Relaxed structures from a DFT study of C on Al's site next to interstitial O in Al2O3 (R-3c)

They can include metastable forms, forms that only their symmetry keeps from distorting, and reference structures, such as a clean host or a free molecule. Many lattices were held, and may come from another functional. Learned potentials proposed many of the starting structures, and made any amorphous part.

A supercell with the defect (31 Al, 1 C and 49 O atoms, charge +1), relaxed in r2SCAN:
81
Lattice="4.7596 8.2438 0 9.5191 0 0 4.7596 -2.7479 -8.6642" pbc="T T T"
Al 9.668 0.006 -8.503
Al 14.249 0.074 -8.457
Al 16.622 4.134 -8.455
Al 11.885 4.096 -8.427
O 12.687 5.543 -7.785
O 10.462 -1.361 -7.621
O 12.638 -0.11 -7.584
O 10.225 1.465 -7.556
O 14.993 1.542 -7.62
O 12.801 2.737 -7.59
O 8.051 2.765 -7.595
O 10.215 4.005 -7.588
O 14.989 4.032 -7.592
O 17.377 5.606 -7.61
O 5.643 -1.319 -7.395
O 7.573 -0.233 -7.335
Al 14.167 5.565 -6.765
Al 11.914 1.367 -6.723
Al 7.092 1.524 -6.729
Al 9.404 5.423 -6.717
C 6.606 -0.836 -6.485
Al 14.244 2.8 -6.273
Al 11.843 -1.387 -6.237
Al 9.527 2.721 -6.249
O 6.178 0.173 -5.652
O 11.816 6.404 -5.619
O 10.83 5.332 -5.451
O 3.994 -1.516 -5.394
O 9.137 -1.454 -5.428
O 11.214 0.145 -5.404
O 8.536 1.37 -5.419
O 13.349 1.409 -5.407
O 6.388 2.631 -5.395
O 11.16 2.636 -5.4
O 8.793 4.196 -5.395
O 13.518 4.258 -5.432
O 15.815 5.428 -5.427
Al 4.659 -0.004 -4.554
Al 9.54 0.006 -4.592
Al 7.13 4.114 -4.563
Al 11.941 4.066 -4.521
Al 11.881 1.374 -4.09
Al 14.324 5.542 -4.14
Al 7.176 1.423 -4.038
Al 9.463 5.482 -4.021
O 8.043 -0.003 -3.292
O 5.501 1.244 -3.287
O 10.234 1.27 -3.253
O 12.633 5.369 -3.275
O 10.255 6.981 -3.305
O 3.298 0.019 -3.23
O 12.622 2.846 -3.224
O 7.881 2.875 -3.233
O 5.672 4.123 -3.248
O 10.447 4.114 -3.224
O 7.845 5.374 -3.226
O 15.027 6.993 -3.202
Al 4.77 2.745 -2.448
Al 9.531 2.74 -2.397
Al 7.133 6.873 -2.391
Al 11.907 6.854 -2.45
Al 4.773 -0.012 -1.924
Al 9.52 -0.017 -1.942
Al 7.144 4.142 -1.926
Al 11.899 4.114 -1.893
O 8.603 6.837 -1.157
O 1.622 -0.113 -1.078
O 6.418 -0.109 -1.112
O 4.071 1.522 -1.084
O 8.824 1.479 -1.061
O 6.259 2.743 -1.114
O 8.803 4.013 -1.095
O 6.4 5.596 -1.062
O 11.167 5.614 -1.102
O 13.34 6.867 -1.104
O 11.005 2.715 -1.018
O 4.021 3.983 -1.019
Al 2.452 1.283 -0.263
Al 9.513 5.528 -0.251
Al 7.171 1.356 -0.242
Al 4.742 5.518 -0.242

A supercell with the defect (31 Al, 1 C and 49 O atoms, charge +1), relaxed in HSE06:
81
Lattice="4.7596 8.2438 0 9.5191 0 0 4.7596 -2.7479 -8.6642" pbc="T T T"
Al 9.682 0.01 -8.51
Al 14.245 0.077 -8.459
Al 16.619 4.133 -8.453
Al 11.884 4.096 -8.424
O 12.682 5.544 -7.782
O 10.461 -1.359 -7.621
O 12.637 -0.109 -7.585
O 10.226 1.465 -7.556
O 14.991 1.546 -7.623
O 12.8 2.738 -7.589
O 8.05 2.764 -7.593
O 10.213 4.005 -7.587
O 14.986 4.034 -7.592
O 17.374 5.605 -7.61
O 5.626 -1.316 -7.392
O 7.55 -0.246 -7.323
Al 14.16 5.57 -6.762
Al 11.915 1.368 -6.723
Al 7.089 1.521 -6.729
Al 9.397 5.42 -6.717
C 6.578 -0.835 -6.492
Al 14.245 2.802 -6.273
Al 11.837 -1.389 -6.231
Al 9.528 2.719 -6.247
O 6.162 0.175 -5.662
O 11.773 6.412 -5.624
O 10.857 5.355 -5.466
O 3.993 -1.519 -5.39
O 9.149 -1.465 -5.42
O 11.215 0.147 -5.404
O 8.535 1.367 -5.419
O 13.347 1.411 -5.406
O 6.39 2.629 -5.395
O 11.161 2.639 -5.399
O 8.803 4.199 -5.392
O 13.52 4.256 -5.431
O 15.824 5.421 -5.425
Al 4.656 -0.002 -4.555
Al 9.54 0 -4.595
Al 7.136 4.111 -4.566
Al 11.949 4.065 -4.518
Al 11.879 1.374 -4.089
Al 14.333 5.543 -4.14
Al 7.178 1.423 -4.035
Al 9.462 5.484 -4.018
O 8.044 -0.003 -3.292
O 5.503 1.243 -3.287
O 10.233 1.27 -3.254
O 12.636 5.367 -3.273
O 10.255 6.981 -3.305
O 3.299 0.021 -3.229
O 12.624 2.845 -3.223
O 7.884 2.877 -3.236
O 5.675 4.121 -3.246
O 10.451 4.116 -3.229
O 7.847 5.374 -3.223
O 15.031 6.995 -3.197
Al 4.772 2.744 -2.452
Al 11.909 6.854 -2.451
Al 9.534 2.741 -2.401
Al 7.135 6.875 -2.39
Al 4.776 -0.012 -1.922
Al 9.522 -0.016 -1.941
Al 7.146 4.144 -1.926
Al 11.902 4.115 -1.89
O 8.604 6.84 -1.156
O 1.623 -0.111 -1.076
O 6.419 -0.109 -1.113
O 4.075 1.524 -1.082
O 8.825 1.481 -1.063
O 6.264 2.743 -1.117
O 8.805 4.014 -1.097
O 6.401 5.597 -1.06
O 11.169 5.614 -1.102
O 13.341 6.868 -1.103
O 11.006 2.716 -1.018
O 4.024 3.983 -1.017
Al 2.455 1.284 -0.265
Al 9.513 5.53 -0.252
Al 7.174 1.354 -0.242
Al 4.741 5.52 -0.243

A supercell with the defect (31 Al, 1 C and 49 O atoms, charge +1), relaxed in PBEsol:
81
Lattice="4.7596 8.2438 0 9.5191 0 0 4.7596 -2.7479 -8.6642" pbc="T T T"
Al 9.643 0.001 -8.486
Al 14.253 0.069 -8.45
Al 16.623 4.136 -8.454
Al 11.886 4.095 -8.428
O 12.693 5.545 -7.794
O 10.461 -1.365 -7.621
O 12.639 -0.113 -7.582
O 10.221 1.466 -7.556
O 14.996 1.54 -7.618
O 12.803 2.734 -7.591
O 8.055 2.771 -7.596
O 10.218 4.005 -7.589
O 14.989 4.029 -7.592
O 17.377 5.609 -7.609
O 5.669 -1.323 -7.392
O 7.6 -0.229 -7.34
Al 14.171 5.557 -6.77
Al 11.911 1.366 -6.726
Al 7.097 1.527 -6.733
Al 9.411 5.428 -6.719
C 6.641 -0.843 -6.48
Al 14.244 2.798 -6.27
Al 11.844 -1.386 -6.238
Al 9.528 2.726 -6.247
O 6.199 0.167 -5.649
O 11.861 6.39 -5.621
O 3.993 -1.515 -5.397
O 9.122 -1.444 -5.44
O 11.213 0.144 -5.404
O 8.537 1.375 -5.418
O 13.351 1.406 -5.407
O 6.386 2.629 -5.393
O 11.163 2.632 -5.401
O 8.79 4.198 -5.394
O 13.517 4.261 -5.433
O 10.82 5.329 -5.446
O 15.798 5.43 -5.433
Al 4.663 -0.007 -4.557
Al 9.541 0.015 -4.59
Al 7.126 4.115 -4.563
Al 11.934 4.069 -4.526
Al 11.883 1.375 -4.086
Al 14.316 5.54 -4.138
Al 7.171 1.42 -4.04
Al 9.464 5.482 -4.02
O 8.044 -0.003 -3.292
O 5.498 1.241 -3.288
O 10.232 1.269 -3.253
O 12.632 5.367 -3.274
O 10.253 6.984 -3.306
O 3.296 0.017 -3.229
O 12.62 2.848 -3.223
O 7.876 2.876 -3.23
O 5.669 4.124 -3.248
O 10.446 4.113 -3.222
O 7.839 5.372 -3.231
O 15.021 6.995 -3.21
Al 11.904 6.854 -2.451
Al 4.769 2.744 -2.445
Al 9.528 2.74 -2.397
Al 7.129 6.872 -2.397
Al 4.769 -0.013 -1.921
Al 9.515 -0.017 -1.941
Al 7.141 4.139 -1.922
Al 11.898 4.113 -1.893
O 8.599 6.831 -1.16
O 1.618 -0.118 -1.08
O 6.418 -0.11 -1.113
O 4.067 1.521 -1.088
O 8.826 1.479 -1.056
O 6.25 2.743 -1.111
O 8.803 4.01 -1.094
O 6.398 5.596 -1.065
O 11.166 5.615 -1.103
O 13.338 6.866 -1.105
O 11.003 2.714 -1.017
O 4.015 3.98 -1.016
Al 2.445 1.282 -0.269
Al 9.512 5.525 -0.254
Al 7.165 1.361 -0.245
Al 4.742 5.516 -0.245

A supercell with the defect (31 Al, 1 C and 49 O atoms, charge +1), relaxed in RPBE:
81
Lattice="4.7596 8.2438 0 9.5191 0 0 4.7596 -2.7479 -8.6642" pbc="T T T"
Al 9.632 -0.001 -8.481
Al 16.626 4.137 -8.455
Al 14.257 0.066 -8.449
Al 11.886 4.094 -8.429
O 12.7 5.541 -7.798
O 10.457 -1.366 -7.62
O 12.643 -0.111 -7.581
O 10.22 1.461 -7.555
O 14.999 1.536 -7.618
O 12.799 2.734 -7.59
O 8.051 2.772 -7.598
O 10.221 4.008 -7.59
O 14.994 4.03 -7.592
O 17.383 5.606 -7.608
O 5.686 -1.324 -7.396
O 7.622 -0.213 -7.351
Al 14.176 5.55 -6.776
Al 11.908 1.365 -6.727
Al 7.098 1.532 -6.734
Al 9.418 5.43 -6.714
C 6.667 -0.84 -6.478
Al 14.242 2.796 -6.27
Al 11.848 -1.386 -6.241
Al 9.527 2.728 -6.247
O 6.208 0.166 -5.644
O 11.906 6.395 -5.621
O 3.99 -1.51 -5.398
O 9.11 -1.433 -5.448
O 11.209 0.137 -5.404
O 8.541 1.376 -5.418
O 13.355 1.404 -5.408
O 6.381 2.634 -5.394
O 11.16 2.632 -5.401
O 8.773 4.19 -5.397
O 13.514 4.258 -5.434
O 10.803 5.311 -5.431
O 15.792 5.437 -5.433
Al 4.664 -0.009 -4.557
Al 9.541 0.024 -4.585
Al 7.119 4.118 -4.563
Al 11.928 4.072 -4.528
Al 11.885 1.375 -4.087
Al 14.311 5.537 -4.136
Al 7.169 1.42 -4.041
Al 9.465 5.479 -4.021
O 8.039 -0.004 -3.295
O 5.499 1.245 -3.288
O 10.234 1.272 -3.252
O 12.634 5.37 -3.273
O 10.255 6.981 -3.306
O 3.291 0.017 -3.229
O 12.621 2.845 -3.225
O 7.875 2.871 -3.228
O 5.662 4.125 -3.247
O 10.439 4.11 -3.216
O 7.839 5.375 -3.233
O 15.02 6.99 -3.215
Al 11.902 6.853 -2.451
Al 4.767 2.744 -2.443
Al 9.526 2.738 -2.394
Al 7.128 6.871 -2.398
Al 4.769 -0.014 -1.922
Al 9.513 -0.018 -1.94
Al 7.139 4.137 -1.921
Al 11.895 4.111 -1.893
O 8.603 6.829 -1.162
O 1.614 -0.117 -1.081
O 6.416 -0.105 -1.113
O 4.063 1.517 -1.089
O 8.824 1.473 -1.055
O 6.249 2.744 -1.107
O 8.799 4.011 -1.091
O 6.395 5.591 -1.066
O 11.164 5.611 -1.104
O 13.341 6.865 -1.107
O 11.006 2.712 -1.016
O 4.01 3.983 -1.015
Al 2.443 1.279 -0.269
Al 9.513 5.524 -0.255
Al 7.164 1.362 -0.245
Al 4.741 5.514 -0.245
